Relaxed structures from a DFT study of atomic N adsorbed on Ir(111) precovered with 3.9 C per nm²

They can include metastable forms and reference structures, such as a clean host or a free molecule. Learned potentials proposed many of the starting structures, and made any amorphous part.

A slab (C4Ir96N), relaxed in rev-vdW-DF2 with the first 64 atoms held:
101
Lattice="10.9144 0 0 -5.4572 9.4522 0 0 0 25" pbc="T T F"
Ir 1.364 0.788 6
Ir 4.093 0.788 6
Ir 6.822 0.788 6
Ir 9.55 0.788 6
Ir 0 3.151 6
Ir 2.729 3.151 6
Ir 5.457 3.151 6
Ir 8.186 3.151 6
Ir -1.364 5.514 6
Ir 1.364 5.514 6
Ir 4.093 5.514 6
Ir 6.822 5.514 6
Ir -2.729 7.877 6
Ir 0 7.877 6
Ir 2.729 7.877 6
Ir 5.457 7.877 6
Ir 0 0 8.228
Ir 2.729 0 8.228
Ir 5.457 0 8.228
Ir 8.186 0 8.228
Ir -1.364 2.363 8.228
Ir 1.364 2.363 8.228
Ir 4.093 2.363 8.228
Ir 6.822 2.363 8.228
Ir -2.729 4.726 8.228
Ir 0 4.726 8.228
Ir 2.729 4.726 8.228
Ir 5.457 4.726 8.228
Ir -4.093 7.089 8.228
Ir -1.364 7.089 8.228
Ir 1.364 7.089 8.228
Ir 4.093 7.089 8.228
Ir 0 1.575 10.456
Ir 2.729 1.575 10.456
Ir 5.457 1.575 10.456
Ir 8.186 1.575 10.456
Ir -1.364 3.938 10.456
Ir 1.364 3.938 10.456
Ir 4.093 3.938 10.456
Ir 6.822 3.938 10.456
Ir -2.729 6.301 10.456
Ir 0 6.301 10.456
Ir 2.729 6.301 10.456
Ir 5.457 6.301 10.456
Ir -4.093 8.665 10.456
Ir -1.364 8.665 10.456
Ir 1.364 8.665 10.456
Ir 4.093 8.665 10.456
Ir 1.364 0.788 12.684
Ir 4.093 0.788 12.684
Ir 6.822 0.788 12.684
Ir 9.55 0.788 12.684
Ir 0 3.151 12.684
Ir 2.729 3.151 12.684
Ir 5.457 3.151 12.684
Ir 8.186 3.151 12.684
Ir -1.364 5.514 12.684
Ir 1.364 5.514 12.684
Ir 4.093 5.514 12.684
Ir 6.822 5.514 12.684
Ir -2.729 7.877 12.684
Ir 0 7.877 12.684
Ir 2.729 7.877 12.684
Ir 5.457 7.877 12.684
Ir 8.188 0.007 14.897
Ir 1.366 2.348 14.911
Ir 4.107 2.365 14.88
Ir 6.823 2.366 14.864
Ir 9.552 2.357 14.91
Ir -2.704 4.727 14.924
Ir 0.002 4.734 14.868
Ir 2.723 4.731 14.889
Ir 5.47 4.716 14.895
Ir -4.092 7.091 14.898
Ir -1.359 7.078 14.878
Ir 1.355 7.074 14.906
Ir 4.107 7.088 14.902
Ir -5.455 9.446 14.858
Ir -2.73 9.442 14.911
Ir 0.017 9.441 14.923
Ir 8.207 1.543 17.133
Ir 0.022 1.593 17.141
Ir 2.801 1.612 17.082
Ir -1.373 3.893 17.14
Ir 1.42 3.868 17.144
Ir -4.072 8.631 17.13
Ir 1.411 8.611 17.07
Ir 5.409 1.555 17.154
Ir 4.056 3.938 17.193
Ir 6.854 3.968 17.163
Ir 5.466 6.243 17.199
Ir -2.811 6.286 17.157
Ir 0.051 6.316 17.244
Ir 2.766 6.329 17.2
Ir -1.371 8.74 17.151
Ir 4.039 8.657 17.156
C 6.831 2.349 18.226
C -1.465 7.159 18.232
C 5.458 9.438 18.22
C 0.031 4.583 18.251
N 4.096 5.493 18.393

A slab (C4Ir96N), relaxed in rev-vdW-DF2 with the first 64 atoms held:
101
Lattice="10.9144 0 0 -5.4572 9.4522 0 0 0 25" pbc="T T F"
Ir 1.364 0.788 6
Ir 4.093 0.788 6
Ir 6.822 0.788 6
Ir 9.55 0.788 6
Ir 0 3.151 6
Ir 2.729 3.151 6
Ir 5.457 3.151 6
Ir 8.186 3.151 6
Ir -1.364 5.514 6
Ir 1.364 5.514 6
Ir 4.093 5.514 6
Ir 6.822 5.514 6
Ir -2.729 7.877 6
Ir 0 7.877 6
Ir 2.729 7.877 6
Ir 5.457 7.877 6
Ir 0 0 8.228
Ir 2.729 0 8.228
Ir 5.457 0 8.228
Ir 8.186 0 8.228
Ir -1.364 2.363 8.228
Ir 1.364 2.363 8.228
Ir 4.093 2.363 8.228
Ir 6.822 2.363 8.228
Ir -2.729 4.726 8.228
Ir 0 4.726 8.228
Ir 2.729 4.726 8.228
Ir 5.457 4.726 8.228
Ir -4.093 7.089 8.228
Ir -1.364 7.089 8.228
Ir 1.364 7.089 8.228
Ir 4.093 7.089 8.228
Ir 0 1.575 10.456
Ir 2.729 1.575 10.456
Ir 5.457 1.575 10.456
Ir 8.186 1.575 10.456
Ir -1.364 3.938 10.456
Ir 1.364 3.938 10.456
Ir 4.093 3.938 10.456
Ir 6.822 3.938 10.456
Ir -2.729 6.301 10.456
Ir 0 6.301 10.456
Ir 2.729 6.301 10.456
Ir 5.457 6.301 10.456
Ir -4.093 8.665 10.456
Ir -1.364 8.665 10.456
Ir 1.364 8.665 10.456
Ir 4.093 8.665 10.456
Ir 1.364 0.788 12.684
Ir 4.093 0.788 12.684
Ir 6.822 0.788 12.684
Ir 9.55 0.788 12.684
Ir 0 3.151 12.684
Ir 2.729 3.151 12.684
Ir 5.457 3.151 12.684
Ir 8.186 3.151 12.684
Ir -1.364 5.514 12.684
Ir 1.364 5.514 12.684
Ir 4.093 5.514 12.684
Ir 6.822 5.514 12.684
Ir -2.729 7.877 12.684
Ir 0 7.877 12.684
Ir 2.729 7.877 12.684
Ir 5.457 7.877 12.684
Ir 0.011 0.005 14.872
Ir 8.188 0.011 14.894
Ir 1.369 2.349 14.882
Ir -1.354 2.35 14.922
Ir 4.098 2.363 14.893
Ir 6.818 2.359 14.867
Ir -2.715 4.725 14.911
Ir -0.002 4.727 14.899
Ir 2.73 4.713 14.891
Ir 5.469 4.715 14.886
Ir -4.087 7.091 14.896
Ir -1.365 7.092 14.873
Ir 1.362 7.088 14.888
Ir 4.109 7.089 14.903
Ir 0.007 9.444 14.924
Ir -2.735 9.451 14.926
Ir 8.22 1.542 17.13
Ir -1.345 3.939 17.056
Ir 1.356 3.999 17.147
Ir -4.082 8.603 17.134
Ir 1.405 8.619 17.067
Ir 4.031 8.641 17.148
Ir 5.423 1.55 17.157
Ir 2.812 1.586 17.154
Ir 4.1 3.958 17.179
Ir 6.864 3.968 17.153
Ir -2.781 6.263 17.162
Ir 0.081 6.276 17.155
Ir 2.733 6.311 17.215
Ir 5.477 6.256 17.197
Ir -1.359 8.716 17.166
Ir -0.014 1.592 17.258
C 6.845 2.355 18.224
C -1.351 7.071 18.203
C 1.482 2.448 18.263
C 5.442 9.316 18.255
N 4.107 5.492 18.384

A slab (C4Ir96N), relaxed in rev-vdW-DF2 with the first 64 atoms held:
101
Lattice="10.9144 0 0 -5.4572 9.4522 0 0 0 25" pbc="T T F"
Ir 1.364 0.788 6
Ir 4.093 0.788 6
Ir 6.822 0.788 6
Ir 9.55 0.788 6
Ir 0 3.151 6
Ir 2.729 3.151 6
Ir 5.457 3.151 6
Ir 8.186 3.151 6
Ir -1.364 5.514 6
Ir 1.364 5.514 6
Ir 4.093 5.514 6
Ir 6.822 5.514 6
Ir -2.729 7.877 6
Ir 0 7.877 6
Ir 2.729 7.877 6
Ir 5.457 7.877 6
Ir 0 0 8.228
Ir 2.729 0 8.228
Ir 5.457 0 8.228
Ir 8.186 0 8.228
Ir -1.364 2.363 8.228
Ir 1.364 2.363 8.228
Ir 4.093 2.363 8.228
Ir 6.822 2.363 8.228
Ir -2.729 4.726 8.228
Ir 0 4.726 8.228
Ir 2.729 4.726 8.228
Ir 5.457 4.726 8.228
Ir -4.093 7.089 8.228
Ir -1.364 7.089 8.228
Ir 1.364 7.089 8.228
Ir 4.093 7.089 8.228
Ir 0 1.575 10.456
Ir 2.729 1.575 10.456
Ir 5.457 1.575 10.456
Ir 8.186 1.575 10.456
Ir -1.364 3.938 10.456
Ir 1.364 3.938 10.456
Ir 4.093 3.938 10.456
Ir 6.822 3.938 10.456
Ir -2.729 6.301 10.456
Ir 0 6.301 10.456
Ir 2.729 6.301 10.456
Ir 5.457 6.301 10.456
Ir -4.093 8.665 10.456
Ir -1.364 8.665 10.456
Ir 1.364 8.665 10.456
Ir 4.093 8.665 10.456
Ir 1.364 0.788 12.684
Ir 4.093 0.788 12.684
Ir 6.822 0.788 12.684
Ir 9.55 0.788 12.684
Ir 0 3.151 12.684
Ir 2.729 3.151 12.684
Ir 5.457 3.151 12.684
Ir 8.186 3.151 12.684
Ir -1.364 5.514 12.684
Ir 1.364 5.514 12.684
Ir 4.093 5.514 12.684
Ir 6.822 5.514 12.684
Ir -2.729 7.877 12.684
Ir 0 7.877 12.684
Ir 2.729 7.877 12.684
Ir 5.457 7.877 12.684
Ir 2.741 0 14.889
Ir 5.46 0 14.918
Ir 10.912 0 14.896
Ir 1.371 2.361 14.899
Ir 4.102 2.362 14.873
Ir 6.833 2.369 14.922
Ir 9.548 2.36 14.875
Ir -0.004 4.718 14.924
Ir 2.734 4.721 14.908
Ir 5.471 4.715 14.9
Ir 8.189 4.717 14.856
Ir -1.353 7.083 14.897
Ir 1.372 7.095 14.865
Ir 4.088 7.089 14.885
Ir 6.818 7.079 14.905
Ir 2.735 9.449 14.9
Ir 0.074 1.558 17.147
Ir 1.376 3.922 17.056
Ir 6.809 3.968 17.143
Ir -0.02 6.285 17.131
Ir 2.763 6.253 17.146
Ir -1.397 8.637 17.064
Ir 2.692 1.527 17.156
Ir 8.173 1.509 17.161
Ir 5.522 1.554 17.155
Ir -1.331 3.957 17.248
Ir 4.113 4 17.16
Ir -2.694 6.346 17.16
Ir 5.435 6.282 17.203
Ir -4.027 8.669 17.219
Ir 1.379 8.717 17.161
Ir 4.104 8.664 17.201
C 4.102 2.359 18.204
C 1.376 7.072 18.215
C 9.588 2.239 18.262
N 8.101 4.802 18.32
C 5.461 7.883 18.319

A slab (C4Ir96), relaxed in rev-vdW-DF2 with the first 64 atoms held:
100
Lattice="10.9144 0 0 -5.4572 9.4522 0 0 0 25" pbc="T T F"
Ir 1.364 0.788 6
Ir 4.093 0.788 6
Ir 6.822 0.788 6
Ir 9.55 0.788 6
Ir 0 3.151 6
Ir 2.729 3.151 6
Ir 5.457 3.151 6
Ir 8.186 3.151 6
Ir -1.364 5.514 6
Ir 1.364 5.514 6
Ir 4.093 5.514 6
Ir 6.822 5.514 6
Ir -2.729 7.877 6
Ir 0 7.877 6
Ir 2.729 7.877 6
Ir 5.457 7.877 6
Ir 0 0 8.228
Ir 2.729 0 8.228
Ir 5.457 0 8.228
Ir 8.186 0 8.228
Ir -1.364 2.363 8.228
Ir 1.364 2.363 8.228
Ir 4.093 2.363 8.228
Ir 6.822 2.363 8.228
Ir -2.729 4.726 8.228
Ir 0 4.726 8.228
Ir 2.729 4.726 8.228
Ir 5.457 4.726 8.228
Ir -4.093 7.089 8.228
Ir -1.364 7.089 8.228
Ir 1.364 7.089 8.228
Ir 4.093 7.089 8.228
Ir 0 1.575 10.456
Ir 2.729 1.575 10.456
Ir 5.457 1.575 10.456
Ir 8.186 1.575 10.456
Ir -1.364 3.938 10.456
Ir 1.364 3.938 10.456
Ir 4.093 3.938 10.456
Ir 6.822 3.938 10.456
Ir -2.729 6.301 10.456
Ir 0 6.301 10.456
Ir 2.729 6.301 10.456
Ir 5.457 6.301 10.456
Ir -4.093 8.665 10.456
Ir -1.364 8.665 10.456
Ir 1.364 8.665 10.456
Ir 4.093 8.665 10.456
Ir 1.364 0.788 12.684
Ir 4.093 0.788 12.684
Ir 6.822 0.788 12.684
Ir 9.55 0.788 12.684
Ir 0 3.151 12.684
Ir 2.729 3.151 12.684
Ir 5.457 3.151 12.684
Ir 8.186 3.151 12.684
Ir -1.364 5.514 12.684
Ir 1.364 5.514 12.684
Ir 4.093 5.514 12.684
Ir 6.822 5.514 12.684
Ir -2.729 7.877 12.684
Ir 0 7.877 12.684
Ir 2.729 7.877 12.684
Ir 5.457 7.877 12.684
Ir 0.003 0.001 14.862
Ir 8.192 0.011 14.905
Ir -1.362 2.358 14.916
Ir 1.361 2.352 14.918
Ir 4.108 2.36 14.889
Ir 6.828 2.365 14.867
Ir -2.704 4.723 14.931
Ir -0.001 4.729 14.87
Ir 2.721 4.726 14.892
Ir 5.473 4.716 14.896
Ir -4.088 7.095 14.904
Ir -1.361 7.079 14.878
Ir 1.35 7.073 14.91
Ir 4.108 7.095 14.903
Ir -2.729 9.446 14.909
Ir 0.018 9.44 14.922
Ir 8.206 1.548 17.141
Ir 0.014 1.589 17.145
Ir 2.793 1.598 17.09
Ir -1.368 3.893 17.147
Ir 4.071 3.958 17.075
Ir 5.448 6.241 17.085
Ir 2.772 6.306 17.077
Ir -4.062 8.64 17.133
Ir 1.402 8.621 17.071
Ir 5.408 1.547 17.158
Ir 1.46 3.88 17.151
Ir 6.82 3.998 17.169
Ir -2.804 6.294 17.169
Ir 4.031 8.613 17.166
Ir -1.369 8.736 17.162
Ir 0.05 6.316 17.254
C 6.821 2.358 18.217
C 0.043 4.583 18.245
C -1.457 7.158 18.249
C 5.457 9.421 18.211
